Relaxed structures from a DFT study of Au on Zr's site in ZrO2 (P21/c)

They can include metastable forms and reference structures, such as a clean host or a free molecule. Learned potentials proposed many of the starting structures, and made any amorphous part.

A periodic cell (AuO96Zr47, charge +2, net moment 1 μB), relaxed in HSE06:
144
Lattice="-4.2653 -10.3944 -5.2491 4.2653 -10.3944 5.2491 -11.1837 5.1972 5.2491" pbc="T T T"
Zr -3.36 -10.173 -3.723
O -4.942 -9.062 -2.744
O -4.473 -11.745 -2.505
O -4.484 -6.53 -2.51
O -2.607 -14.703 -1.84
O -7.747 -9.486 -1.804
O -2.61 -9.496 -1.835
O -2.585 -4.333 -1.836
Zr -6.039 -10.627 -1.524
Zr -6.05 -5.414 -1.525
Zr -3.809 -13.232 -1.107
Zr -8.968 -7.993 -1.086
Zr -3.822 -8.015 -1.109
O -2.114 -17.31 -0.791
O -7.24 -12.114 -0.795
O -2.112 -12.093 -0.758
O -12.4 -6.889 -0.782
O -7.265 -6.869 -0.782
O -2.112 -6.903 -0.8
O -0.244 -19.524 -0.117
O -5.367 -14.364 -0.12
O -0.236 -14.332 -0.124
O -10.525 -9.123 -0.122
O -5.406 -9.128 -0.12
O -0.223 -9.133 -0.113
O -10.488 -3.908 -0.143
O -5.368 -3.948 -0.129
O -0.228 -3.932 -0.118
O -4.918 -11.661 0.118
O -4.925 -6.472 0.122
O -10.079 -6.447 0.136
O -4.683 -1.441 0.33
O -8.169 -3.448 0.728
O -3.044 -13.899 0.78
O -8.206 -8.669 0.801
O -3.068 -8.713 0.785
O -13.338 -3.506 0.777
O -3.065 -3.473 0.801
Zr -1.342 -17.967 1.101
Zr -1.329 -12.852 1.074
Zr -6.503 -12.782 1.097
Zr -11.645 -7.574 1.11
Zr -6.512 -7.55 1.099
Zr -1.383 -7.558 1.054
Zr -11.63 -2.384 1.084
Zr -6.509 -2.376 1.141
Zr -1.317 -2.384 1.099
Zr -4.259 -15.393 1.527
Zr 0.923 -15.399 1.514
Zr -9.398 -10.17 1.525
Zr -4.344 -10.151 1.481
Zr 0.932 -10.176 1.511
Zr -9.4 -4.957 1.516
Zr -4.271 -4.983 1.529
Zr 0.905 -4.987 1.518
Zr -4.214 0.243 1.599
O -2.545 -16.48 1.833
O -7.673 -11.275 1.826
O -2.568 -11.308 1.84
O -7.696 -6.061 1.829
O -2.552 -6.083 1.818
O -7.693 -0.9 1.848
O -2.524 -0.886 1.847
O -12.848 -6.103 1.855
O -5.807 -14.239 2.509
O -0.624 -14.246 2.492
O -10.969 -9.059 2.507
O -0.791 -9.099 2.504
O -5.8 -9.041 2.513
O -10.971 -3.863 2.495
O -0.674 -3.887 2.501
O -5.823 -3.847 2.507
O -5.81 1.363 2.49
O -10.51 -11.729 2.744
O -5.349 -11.713 2.733
O -0.224 -6.593 2.728
O -10.497 -1.337 2.731
O -5.368 -16.897 2.76
O -10.509 -6.516 2.765
O -5.379 -6.514 2.75
O -5.363 -1.324 2.767
O -0.278 -11.658 2.891
O -8.64 -14.69 3.406
O -3.463 -14.647 3.384
O -8.635 -9.492 3.415
O -3.543 -9.534 3.422
O 1.641 -9.488 3.387
O -8.625 -4.262 3.38
O -3.498 -4.325 3.423
O -8.635 0.907 3.407
Au -1.851 -10.507 3.464
Zr -6.935 -15.796 3.74
Zr -12.086 -10.626 3.714
Zr -6.94 -10.613 3.73
Zr -12.093 -5.417 3.733
Zr -6.948 -5.403 3.727
Zr -1.786 -5.435 3.71
Zr -12.054 -0.224 3.715
Zr -6.942 -0.213 3.739
Zr 0.5 -13.268 4.14
Zr -4.673 -13.181 4.105
Zr -9.836 -8.014 4.146
Zr -9.843 -2.812 4.145
Zr -9.846 -13.216 4.15
Zr -4.722 -7.974 4.182
Zr 0.461 -8.037 4.165
Zr -4.687 -2.823 4.159
Zr -9.836 2.383 4.153
O -2.793 -11.984 4.433
O -2.979 -6.937 4.449
O -8.132 -12.095 4.454
O 2.187 -12.118 4.453
O -8.142 -6.883 4.468
O -8.141 -1.689 4.473
O -1.083 -9.433 5.049
O -6.278 -9.125 5.134
O -6.263 -3.938 5.136
O -10.962 -11.665 5.366
O -5.782 -11.655 5.35
O -10.963 -6.484 5.426
O -5.799 -6.471 5.371
O -0.679 -6.536 5.375
O -10.962 -1.265 5.353
O -5.802 -1.265 5.377
O -10.949 3.937 5.372
O -9.084 -8.699 6.037
O -3.949 -8.683 6.041
O -9.074 -3.513 6.025
O -3.935 -3.497 6.045
O -9.08 1.694 6.036
O 1.164 -8.654 6.056
Zr -7.368 -2.375 6.349
Zr -7.379 -7.591 6.353
Zr -2.277 -7.562 6.374
Zr -5.135 -10.179 6.773
Zr -5.15 -4.971 6.783
O -8.562 -11.303 7.077
O -8.607 -6.117 7.095
O -3.43 -6.094 7.088
O -8.583 -0.91 7.09
O -6.704 -9.067 7.756
O -6.713 -3.867 7.757
O -6.262 -6.529 7.991
Zr -7.819 -5.421 8.978

A periodic cell (AuO96Zr47, charge +1), relaxed in HSE06:
144
Lattice="-4.2653 -10.3944 -5.2491 4.2653 -10.3944 5.2491 -11.1837 5.1972 5.2491" pbc="T T T"
Zr -3.363 -10.179 -3.723
O -4.94 -9.065 -2.746
O -4.459 -11.749 -2.501
O -4.491 -6.529 -2.504
O -2.598 -14.698 -1.836
O -7.757 -9.517 -1.829
O -2.603 -9.49 -1.843
O -2.597 -4.296 -1.84
Zr -6.054 -10.629 -1.538
Zr -6.048 -5.416 -1.523
Zr -3.804 -13.228 -1.105
Zr -8.951 -8.025 -1.119
Zr -3.824 -8.018 -1.111
O -2.118 -17.309 -0.785
O -7.242 -12.118 -0.79
O -2.108 -12.084 -0.756
O -12.397 -6.884 -0.78
O -7.259 -6.885 -0.795
O -2.123 -6.891 -0.793
O -0.243 -19.529 -0.119
O -5.363 -14.358 -0.12
O -0.236 -14.326 -0.114
O -10.519 -9.119 -0.131
O -5.408 -9.129 -0.126
O -0.221 -9.133 -0.122
O -5.375 -3.971 -0.112
O -10.495 -3.9 -0.146
O -0.208 -3.929 -0.124
O -4.921 -11.662 0.118
O -4.923 -6.482 0.126
O -10.069 -6.438 0.127
O -4.751 -1.466 0.336
O -8.156 -3.442 0.709
O -3.04 -13.895 0.784
O -8.202 -8.679 0.786
O -3.064 -8.725 0.773
O -2.987 -3.568 0.781
O -13.34 -3.505 0.78
Zr -1.36 -17.979 1.097
Zr -6.502 -12.783 1.098
Zr -1.325 -12.838 1.085
Zr -11.629 -7.566 1.103
Zr -1.381 -7.557 1.054
Zr -6.514 -7.549 1.095
Zr -11.636 -2.375 1.087
Zr -1.32 -2.4 1.097
Zr -6.435 -2.338 1.115
Zr -4.257 -15.389 1.525
Zr 0.913 -15.376 1.538
Zr -9.398 -10.169 1.524
Zr 0.928 -10.178 1.507
Zr -4.352 -10.149 1.475
Zr -4.253 -4.981 1.529
Zr 0.913 -4.986 1.519
Zr -9.382 -4.93 1.494
Zr -4.246 0.144 1.521
O -2.549 -16.488 1.831
O -7.683 -11.281 1.83
O -2.582 -11.308 1.838
O -7.693 -6.057 1.82
O -2.563 -6.124 1.848
O -7.688 -0.893 1.845
O -2.504 -0.905 1.845
O -12.846 -6.104 1.851
O -5.804 -14.242 2.505
O -0.645 -14.228 2.513
O -10.966 -9.058 2.507
O -0.787 -9.098 2.493
O -5.809 -9.038 2.506
O -10.966 -3.857 2.487
O -0.661 -3.895 2.505
O -5.802 -3.84 2.51
O -5.809 1.339 2.466
O -5.361 -11.708 2.729
O -0.217 -6.591 2.726
O -10.51 -1.328 2.733
O -5.362 -16.912 2.751
O -10.512 -11.728 2.756
O -10.506 -6.515 2.758
O -5.384 -6.513 2.754
O -5.379 -1.314 2.811
O -0.292 -11.643 2.852
O -8.636 -14.69 3.411
O -3.466 -14.658 3.382
O -8.631 -9.484 3.406
O -3.554 -9.516 3.412
O 1.644 -9.485 3.375
O -8.621 -4.251 3.372
O -3.483 -4.317 3.423
O -8.635 0.914 3.402
Au -1.866 -10.494 3.461
Zr -6.923 -15.8 3.736
Zr -12.084 -10.629 3.729
Zr -6.941 -10.612 3.73
Zr -12.087 -5.416 3.724
Zr -6.946 -5.394 3.72
Zr -1.78 -5.44 3.715
Zr -12.083 -0.2 3.714
Zr -6.944 -0.213 3.739
Zr -4.656 -13.173 4.112
Zr -9.836 -8.011 4.143
Zr -9.846 -2.803 4.14
Zr -9.848 -13.216 4.156
Zr 0.442 -13.203 4.214
Zr -4.725 -7.966 4.183
Zr 0.45 -8.048 4.164
Zr -4.69 -2.825 4.16
Zr -9.83 2.384 4.152
O -2.859 -11.962 4.405
O -8.142 -12.087 4.459
O 2.169 -12.095 4.473
O -8.142 -6.875 4.463
O -2.989 -6.923 4.46
O -8.15 -1.681 4.481
O -1.119 -9.352 5.025
O -6.279 -9.121 5.128
O -6.264 -3.937 5.137
O -10.97 -11.665 5.378
O -5.795 -11.65 5.352
O -10.956 -6.483 5.414
O -5.802 -6.467 5.374
O -0.674 -6.523 5.37
O -10.969 -1.261 5.356
O -5.81 -1.267 5.396
O -10.946 3.933 5.369
O -9.079 -8.7 6.025
O -3.953 -8.679 6.038
O 1.162 -8.696 6.037
O -9.074 -3.514 6.018
O -3.933 -3.502 6.047
O -9.065 1.691 6.036
Zr -7.379 -7.59 6.351
Zr -2.259 -7.582 6.364
Zr -7.37 -2.377 6.355
Zr -5.126 -10.182 6.773
Zr -5.14 -4.976 6.789
O -8.577 -11.297 7.084
O -8.608 -6.121 7.096
O -3.427 -6.103 7.092
O -8.582 -0.915 7.101
O -6.704 -9.061 7.751
O -6.71 -3.867 7.759
O -6.263 -6.527 7.993
Zr -7.823 -5.425 8.981

A periodic cell (AuO96Zr47, charge -1), relaxed in HSE06:
144
Lattice="-4.2653 -10.3944 -5.2491 4.2653 -10.3944 5.2491 -11.1837 5.1972 5.2491" pbc="T T T"
Zr -3.328 -10.136 -3.681
O -4.935 -9.064 -2.743
O -4.49 -11.744 -2.496
O -4.493 -6.544 -2.502
O -2.62 -14.69 -1.831
O -7.765 -9.519 -1.827
O -2.601 -9.497 -1.819
O -2.659 -4.375 -1.81
Zr -6.049 -10.624 -1.528
Zr -6.061 -5.422 -1.529
Zr -3.812 -13.207 -1.091
Zr -8.964 -8.019 -1.098
Zr -3.809 -8.008 -1.082
O -2.104 -17.297 -0.798
O -7.245 -12.111 -0.809
O -2.108 -12.088 -0.79
O -12.394 -6.904 -0.801
O -7.24 -6.926 -0.811
O -2.09 -6.928 -0.787
O -0.205 -19.397 -0.115
O -5.379 -14.336 -0.124
O -0.244 -14.316 -0.124
O -10.54 -9.132 -0.118
O -5.379 -9.139 -0.119
O -0.219 -9.136 -0.116
O -5.402 -3.951 -0.121
O -10.518 -3.937 -0.118
O -0.238 -3.928 -0.115
O -4.928 -11.662 0.125
O -10.065 -6.466 0.121
O -4.919 -6.473 0.111
O -3.06 -13.874 0.8
O -8.207 -8.679 0.796
O -3.049 -8.693 0.805
O -13.344 -3.491 0.781
O -8.208 -3.471 0.811
O -3.078 -3.506 0.797
Zr -1.343 -17.937 1.112
Zr -6.515 -12.785 1.092
Zr -1.337 -12.771 1.089
Zr -11.654 -7.575 1.089
Zr -6.495 -7.583 1.094
Zr -1.318 -7.597 1.108
Zr -1.374 -2.45 1.125
Zr -11.636 -2.381 1.097
Zr -6.493 -2.374 1.1
Zr -4.264 -15.363 1.527
Zr 0.91 -15.372 1.515
Zr -9.411 -10.173 1.529
Zr -4.251 -10.183 1.532
Zr 0.997 -10.227 1.541
Zr -9.403 -4.979 1.525
Zr -4.26 -5.003 1.529
Zr 0.916 -4.969 1.516
Zr -4.261 0.218 1.533
O -2.545 -16.455 1.823
O -7.691 -11.284 1.821
O -2.536 -11.282 1.831
O -12.845 -6.085 1.843
O -7.674 -6.064 1.793
O -2.535 -6.101 1.826
O -7.688 -0.876 1.82
O -2.557 -0.917 1.816
O -0.688 -14.268 2.497
O -5.812 -14.246 2.505
O -5.821 -9.06 2.501
O -0.64 -9.055 2.533
O -10.973 -9.034 2.505
O -10.978 -3.865 2.504
O -5.818 -3.866 2.495
O -0.685 -3.877 2.504
O -5.826 1.338 2.514
O -5.338 -16.93 2.748
O -0.215 -11.755 2.732
O -10.509 -6.521 2.741
O -5.355 -6.542 2.717
O -0.208 -6.53 2.747
O -10.511 -1.346 2.748
O -5.371 -1.335 2.74
O -10.505 -11.654 2.758
O -5.362 -11.725 2.751
O -8.606 -14.7 3.424
O -3.503 -14.704 3.43
O -8.647 -9.518 3.412
O -3.49 -9.511 3.422
O -8.664 -4.33 3.439
O -3.493 -4.318 3.408
O -8.658 0.902 3.414
O 1.59 -9.606 3.531
Zr -6.928 -15.814 3.715
Zr -12.083 -10.598 3.729
Zr -6.931 -10.61 3.722
Zr -1.767 -10.605 3.714
Zr -12.057 -5.417 3.739
Zr -6.933 -5.426 3.715
Zr -1.788 -5.43 3.721
Zr -12.087 -0.222 3.726
Zr -6.945 -0.218 3.719
Zr -9.822 -13.209 4.085
Zr 0.412 -13.248 4.126
Zr -4.7 -8.015 4.15
Zr -9.873 2.413 4.084
Zr -4.691 -13.203 4.155
Zr -9.824 -8.014 4.15
Zr 0.442 -8.003 4.173
Zr -9.84 -2.818 4.162
Zr -4.699 -2.837 4.156
O 2.195 -12.294 4.354
O -8.115 -12.101 4.448
Au 3.054 -10.556 4.439
O -8.087 -6.97 4.373
O -2.972 -6.923 4.444
O -8.129 -1.711 4.432
O -2.969 -12.106 4.451
O -6.247 -9.146 5.125
O -1.119 -9.138 5.147
O -6.279 -3.934 5.1
O -5.794 -6.448 5.301
O -5.799 -11.663 5.375
O -0.641 -11.667 5.359
O -10.958 -11.637 5.372
O -10.956 -6.465 5.356
O -0.652 -6.466 5.37
O -10.954 -1.258 5.371
O -5.798 -1.26 5.363
O -10.991 3.974 5.397
O -9.087 -8.706 6.038
O -3.941 -8.679 6.046
O -3.93 -3.501 6.02
O -9.113 1.746 6.045
O 1.207 -8.667 6.075
O -9.101 -3.436 6.086
Zr -2.238 -7.57 6.355
Zr -7.357 -7.541 6.365
Zr -7.356 -2.376 6.354
Zr -5.148 -10.169 6.775
Zr -5.187 -5.006 6.804
O -8.563 -6.091 6.875
O -8.578 -11.306 7.083
O -3.371 -6.053 7.058
O -8.558 -0.857 7.072
O -6.557 -3.722 7.679
O -6.75 -9.105 7.758
O -6.05 -6.65 7.85

A periodic cell (AuO96Zr47, charge +2, net moment 1 μB), relaxed in DD-r2SCAN (20.6% exact exchange):
144
Lattice="-4.2734 -10.3983 -5.2344 4.2734 -10.3983 5.2344 -11.1317 5.1992 5.2344" pbc="T T T"
Zr -3.369 -10.184 -3.713
O -4.949 -9.064 -2.731
O -4.465 -11.752 -2.504
O -4.475 -6.537 -2.51
O -2.626 -14.732 -1.814
O -7.751 -9.513 -1.779
O -2.629 -9.524 -1.811
O -2.605 -4.366 -1.811
Zr -6.028 -10.626 -1.52
Zr -6.038 -5.411 -1.522
Zr -3.806 -13.231 -1.104
Zr -8.951 -7.992 -1.081
Zr -3.817 -8.015 -1.107
O -2.097 -17.341 -0.81
O -7.206 -12.144 -0.815
O -2.096 -12.117 -0.772
O -12.351 -6.918 -0.802
O -7.232 -6.896 -0.8
O -2.092 -6.932 -0.818
O -0.253 -19.535 -0.111
O -5.363 -14.369 -0.114
O -0.244 -14.342 -0.117
O -10.504 -9.131 -0.114
O -5.399 -9.133 -0.113
O -0.232 -9.141 -0.105
O -10.467 -3.914 -0.136
O -5.364 -3.947 -0.124
O -0.237 -3.938 -0.113
O -4.898 -11.663 0.112
O -4.903 -6.471 0.115
O -10.044 -6.449 0.129
O -4.664 -1.434 0.312
O -8.16 -3.432 0.745
O -3.053 -13.88 0.799
O -3.072 -8.698 0.803
O -8.199 -8.648 0.821
O -13.316 -3.486 0.794
O -3.074 -3.45 0.817
Zr -1.335 -17.981 1.096
Zr -1.323 -12.861 1.075
Zr -6.48 -12.793 1.094
Zr -11.609 -7.584 1.107
Zr -6.488 -7.56 1.096
Zr -1.374 -7.567 1.053
Zr -11.593 -2.393 1.081
Zr -6.487 -2.384 1.137
Zr -1.312 -2.392 1.095
Zr -4.244 -15.404 1.522
Zr 0.923 -15.414 1.507
Zr -9.367 -10.181 1.521
Zr -4.328 -10.161 1.478
Zr 0.929 -10.185 1.511
Zr -9.371 -4.968 1.513
Zr -4.254 -4.989 1.523
Zr 0.904 -4.995 1.514
Zr -4.2 0.242 1.596
O -2.514 -16.463 1.807
O -7.627 -11.254 1.799
O -2.542 -11.296 1.827
O -12.79 -6.084 1.83
O -2.522 -6.062 1.792
O -7.65 -6.041 1.804
O -7.65 -0.881 1.825
O -2.495 -0.862 1.82
O -0.622 -14.251 2.49
O -5.789 -14.244 2.508
O -10.937 -9.062 2.507
O -0.789 -9.097 2.507
O -5.78 -9.046 2.513
O -10.939 -3.865 2.495
O -0.673 -3.886 2.5
O -5.805 -3.849 2.506
O -5.795 1.363 2.492
O -5.334 -16.908 2.746
O -10.463 -11.738 2.73
O -5.318 -11.722 2.719
O -0.205 -6.596 2.714
O -5.346 -6.521 2.736
O -10.452 -1.343 2.718
O -5.33 -1.328 2.75
O -10.463 -6.522 2.752
O -0.264 -11.662 2.879
O -8.62 -14.724 3.416
O -3.455 -14.672 3.395
O -3.532 -9.559 3.431
O -8.618 -9.523 3.428
O 1.631 -9.517 3.4
O -3.494 -4.352 3.434
O -8.607 -4.291 3.393
O -8.617 0.88 3.419
Au -1.835 -10.512 3.459
Zr -6.9 -15.8 3.727
Zr -12.038 -10.626 3.703
Zr -6.907 -10.614 3.721
Zr -12.045 -5.414 3.723
Zr -6.912 -5.403 3.717
Zr -1.767 -5.432 3.7
Zr -12.005 -0.222 3.704
Zr -6.908 -0.21 3.728
Zr 0.515 -13.274 4.122
Zr -9.804 -13.219 4.137
Zr -4.646 -13.182 4.096
Zr -9.796 -8.014 4.136
Zr -9.802 -2.81 4.135
Zr -4.661 -2.82 4.147
Zr -9.795 2.387 4.14
Zr -4.693 -7.974 4.168
Zr 0.47 -8.036 4.153
O -8.076 -12.128 4.419
O 2.213 -12.15 4.416
O -2.764 -12.004 4.405
O -2.934 -6.97 4.412
O -8.085 -6.912 4.434
O -8.084 -1.717 4.44
O -1.078 -9.434 5.047
O -6.247 -9.133 5.124
O -6.234 -3.943 5.127
O -10.905 -11.671 5.344
O -5.741 -11.66 5.33
O -5.756 -6.472 5.349
O -10.904 -1.265 5.333
O -10.907 -6.486 5.407
O -0.651 -6.531 5.353
O -5.759 -1.265 5.355
O -10.893 3.938 5.35
O -9.055 -8.679 6.043
O -3.932 -8.665 6.043
O -9.046 -3.49 6.032
O -3.92 -3.474 6.049
O -9.051 1.717 6.04
O 1.162 -8.633 6.059
Zr -7.334 -7.6 6.335
Zr -7.323 -2.383 6.332
Zr -2.241 -7.575 6.351
Zr -5.096 -10.19 6.753
Zr -5.11 -4.981 6.763
O -8.493 -11.284 7.034
O -3.374 -6.076 7.044
O -8.515 -0.886 7.049
O -8.538 -6.095 7.053
O -6.663 -9.07 7.739
O -6.672 -3.869 7.741
O -6.206 -6.535 7.962
Zr -7.763 -5.419 8.952

A periodic cell (AuO96Zr47, charge +1), relaxed in DD-r2SCAN (20.6% exact exchange):
144
Lattice="-4.2734 -10.3983 -5.2344 4.2734 -10.3983 5.2344 -11.1317 5.1992 5.2344" pbc="T T T"
Zr -3.373 -10.19 -3.712
O -4.947 -9.067 -2.732
O -4.453 -11.756 -2.499
O -4.483 -6.535 -2.503
O -2.616 -14.727 -1.81
O -7.761 -9.543 -1.803
O -2.621 -9.517 -1.819
O -2.616 -4.323 -1.816
Zr -6.045 -10.629 -1.533
Zr -6.037 -5.414 -1.518
Zr -3.802 -13.228 -1.101
Zr -8.934 -8.024 -1.114
Zr -3.821 -8.018 -1.107
O -2.102 -17.34 -0.801
O -7.21 -12.148 -0.807
O -2.094 -12.108 -0.768
O -12.349 -6.913 -0.797
O -7.226 -6.911 -0.811
O -2.106 -6.918 -0.809
O -0.253 -19.54 -0.111
O -5.359 -14.364 -0.113
O -0.245 -14.337 -0.107
O -10.499 -9.128 -0.122
O -5.403 -9.135 -0.119
O -0.231 -9.14 -0.114
O -5.37 -3.973 -0.106
O -10.476 -3.907 -0.138
O -0.217 -3.935 -0.117
O -4.902 -11.664 0.113
O -4.903 -6.483 0.121
O -10.034 -6.442 0.12
O -4.737 -1.461 0.323
O -8.146 -3.429 0.724
O -3.049 -13.877 0.803
O -8.194 -8.661 0.806
O -3.068 -8.712 0.79
O -2.993 -3.551 0.798
O -13.318 -3.487 0.797
Zr -1.355 -17.993 1.095
Zr -6.479 -12.795 1.096
Zr -1.319 -12.847 1.087
Zr -11.593 -7.576 1.101
Zr -6.492 -7.56 1.093
Zr -1.372 -7.566 1.053
Zr -11.6 -2.384 1.086
Zr -1.314 -2.407 1.095
Zr -6.415 -2.345 1.112
Zr -4.243 -15.401 1.52
Zr 0.912 -15.39 1.533
Zr -9.369 -10.181 1.521
Zr -4.337 -10.16 1.473
Zr 0.925 -10.188 1.506
Zr -4.24 -4.989 1.525
Zr 0.912 -4.995 1.516
Zr -9.353 -4.942 1.492
Zr -4.233 0.139 1.517
O -2.52 -16.472 1.806
O -7.638 -11.263 1.804
O -2.556 -11.296 1.824
O -12.789 -6.087 1.828
O -2.535 -6.107 1.826
O -7.648 -6.04 1.797
O -7.648 -0.877 1.825
O -2.478 -0.884 1.82
O -5.788 -14.249 2.505
O -0.643 -14.233 2.513
O -10.936 -9.061 2.507
O -0.785 -9.096 2.496
O -5.789 -9.044 2.507
O -10.935 -3.859 2.488
O -0.66 -3.896 2.504
O -5.785 -3.842 2.51
O -5.794 1.338 2.468
O -5.33 -16.924 2.737
O -10.466 -11.737 2.743
O -5.331 -11.718 2.717
O -0.2 -6.595 2.714
O -10.46 -6.521 2.744
O -5.353 -6.521 2.741
O -10.466 -1.334 2.722
O -0.277 -11.647 2.839
O -5.349 -1.319 2.797
O -8.616 -14.722 3.421
O -3.459 -14.685 3.392
O -8.613 -9.513 3.418
O -3.542 -9.542 3.421
O 1.635 -9.512 3.387
O -8.602 -4.278 3.383
O -3.481 -4.344 3.436
O -8.617 0.888 3.413
Au -1.85 -10.5 3.455
Zr -6.89 -15.804 3.724
Zr -12.037 -10.63 3.719
Zr -6.908 -10.614 3.72
Zr -12.039 -5.414 3.714
Zr -6.912 -5.393 3.71
Zr -1.762 -5.438 3.706
Zr -12.036 -0.198 3.705
Zr -6.91 -0.211 3.729
Zr -9.807 -13.219 4.145
Zr -4.632 -13.177 4.104
Zr -9.796 -8.011 4.133
Zr -9.805 -2.801 4.131
Zr -4.665 -2.823 4.15
Zr -9.79 2.388 4.14
Zr 0.455 -13.205 4.199
Zr -4.696 -7.967 4.17
Zr 0.46 -8.047 4.152
O -8.087 -12.118 4.426
O 2.193 -12.124 4.441
O -2.827 -11.983 4.377
O -2.946 -6.955 4.426
O -8.087 -6.902 4.431
O -8.095 -1.707 4.452
O -1.112 -9.356 5.022
O -6.249 -9.13 5.119
O -6.236 -3.943 5.129
O -5.754 -11.655 5.333
O -0.646 -6.521 5.349
O -10.912 -1.261 5.337
O -10.89 3.934 5.348
O -10.914 -11.67 5.357
O -10.901 -6.485 5.394
O -5.76 -6.468 5.354
O -5.768 -1.268 5.375
O -9.049 -8.683 6.028
O -3.937 -8.664 6.041
O 1.161 -8.677 6.04
O -9.046 -3.493 6.025
O -9.035 1.712 6.039
O -3.918 -3.48 6.052
Zr -7.335 -7.6 6.334
Zr -2.225 -7.595 6.344
Zr -7.326 -2.385 6.339
Zr -5.09 -10.193 6.755
Zr -5.102 -4.986 6.77
O -8.512 -11.281 7.044
O -8.541 -6.102 7.057
O -3.373 -6.086 7.05
O -8.516 -0.893 7.063
O -6.665 -9.065 7.735
O -6.67 -3.869 7.744
O -6.208 -6.534 7.965
Zr -7.767 -5.424 8.956

A periodic cell (AuO96Zr47, charge -1), relaxed in DD-r2SCAN (20.6% exact exchange):
144
Lattice="-4.2734 -10.3983 -5.2344 4.2734 -10.3983 5.2344 -11.1317 5.1992 5.2344" pbc="T T T"
Zr -3.336 -10.145 -3.671
O -4.941 -9.063 -2.728
O -4.479 -11.746 -2.496
O -4.482 -6.545 -2.5
O -2.639 -14.72 -1.801
O -7.766 -9.542 -1.8
O -2.621 -9.526 -1.791
O -2.676 -4.396 -1.781
Zr -6.037 -10.621 -1.522
Zr -6.048 -5.417 -1.521
Zr -3.807 -13.205 -1.086
Zr -8.945 -8.014 -1.093
Zr -3.804 -8.005 -1.079
O -2.083 -17.326 -0.815
O -7.212 -12.137 -0.823
O -2.087 -12.116 -0.808
O -2.07 -6.955 -0.806
O -12.344 -6.932 -0.817
O -7.205 -6.95 -0.826
O -0.212 -19.412 -0.107
O -5.372 -14.341 -0.115
O -0.249 -14.324 -0.114
O -10.517 -9.135 -0.109
O -5.372 -9.142 -0.11
O -0.226 -9.141 -0.107
O -5.393 -3.95 -0.112
O -10.497 -3.938 -0.109
O -0.247 -3.931 -0.105
O -4.906 -11.661 0.119
O -10.03 -6.463 0.116
O -4.898 -6.469 0.108
O -3.065 -13.853 0.821
O -8.199 -8.654 0.819
O -3.055 -8.668 0.825
O -13.323 -3.462 0.806
O -3.081 -3.477 0.814
O -8.2 -3.444 0.832
Zr -1.334 -17.948 1.11
Zr -6.492 -12.793 1.092
Zr -1.328 -12.777 1.088
Zr -11.616 -7.581 1.089
Zr -6.472 -7.587 1.095
Zr -1.309 -7.603 1.106
Zr -1.361 -2.452 1.122
Zr -11.597 -2.385 1.096
Zr -6.469 -2.378 1.1
Zr -4.247 -15.373 1.525
Zr 0.911 -15.38 1.514
Zr -9.38 -10.18 1.527
Zr -4.235 -10.189 1.529
Zr 1.001 -10.23 1.534
Zr -9.372 -4.984 1.523
Zr -4.243 -5.004 1.526
Zr 0.916 -4.975 1.515
Zr -4.244 0.215 1.53
O -2.514 -16.438 1.8
O -7.644 -11.259 1.797
O -2.504 -11.258 1.806
O -12.782 -6.058 1.817
O -2.504 -6.075 1.801
O -7.628 -6.037 1.77
O -2.528 -0.896 1.796
O -7.641 -0.849 1.796
O -0.684 -14.268 2.5
O -5.794 -14.248 2.507
O -5.802 -9.059 2.504
O -0.635 -9.053 2.533
O -10.941 -9.033 2.507
O -10.944 -3.861 2.506
O -5.8 -3.863 2.499
O -0.682 -3.871 2.506
O -5.807 1.343 2.515
O -5.308 -16.937 2.736
O -0.194 -11.757 2.718
O -10.46 -11.661 2.746
O -5.329 -11.73 2.738
O -10.462 -6.525 2.728
O -5.323 -6.543 2.707
O -0.19 -6.531 2.735
O -10.464 -1.345 2.736
O -5.338 -1.336 2.729
O -8.591 -14.729 3.441
O -3.497 -14.733 3.444
O -8.631 -9.549 3.43
O -3.484 -9.536 3.435
O -3.486 -4.339 3.419
O -8.637 0.879 3.43
O 1.588 -9.626 3.53
O -8.646 -4.357 3.456
Zr -6.896 -15.813 3.707
Zr -12.033 -10.594 3.72
Zr -6.897 -10.607 3.715
Zr -1.746 -10.601 3.705
Zr -12.008 -5.411 3.73
Zr -6.9 -5.422 3.711
Zr -1.768 -5.424 3.713
Zr -12.039 -0.215 3.717
Zr -6.91 -0.211 3.712
Zr -9.785 -13.207 4.079
Zr -4.663 -13.201 4.145
Zr 0.427 -13.242 4.116
Zr -9.78 -8.009 4.14
Zr -4.673 -8.01 4.14
Zr -4.672 -2.831 4.148
Zr -9.831 2.419 4.08
Zr 0.459 -8.001 4.159
Zr -9.798 -2.81 4.151
O 2.227 -12.31 4.309
O -8.024 -7.005 4.334
O -8.056 -12.131 4.415
O -2.925 -12.133 4.419
Au 3.065 -10.565 4.418
O -2.931 -6.946 4.414
O -8.071 -1.736 4.398
O -6.219 -9.148 5.121
O -1.102 -9.14 5.14
O -6.25 -3.935 5.097
O -0.61 -11.666 5.339
O -10.896 -6.465 5.336
O -5.751 -6.447 5.287
O -5.755 -1.257 5.346
O -5.755 -11.662 5.355
O -10.898 -11.639 5.352
O -0.622 -6.465 5.35
O -10.897 -1.254 5.35
O -10.93 3.977 5.374
O -3.914 -3.477 6.028
O -9.059 -8.674 6.05
O -3.924 -8.658 6.051
O 1.216 -8.653 6.072
O -9.077 -3.401 6.092
O -9.086 1.776 6.056
Zr -2.208 -7.574 6.339
Zr -7.313 -2.381 6.341
Zr -7.311 -7.548 6.351
Zr -5.108 -10.176 6.759
O -8.477 -6.043 6.812
Zr -5.155 -5.009 6.793
O -8.509 -11.279 7.042
O -3.325 -6.031 7.022
O -8.489 -0.826 7.03
O -6.706 -9.103 7.746
O -6.524 -3.722 7.672
O -6.006 -6.652 7.834
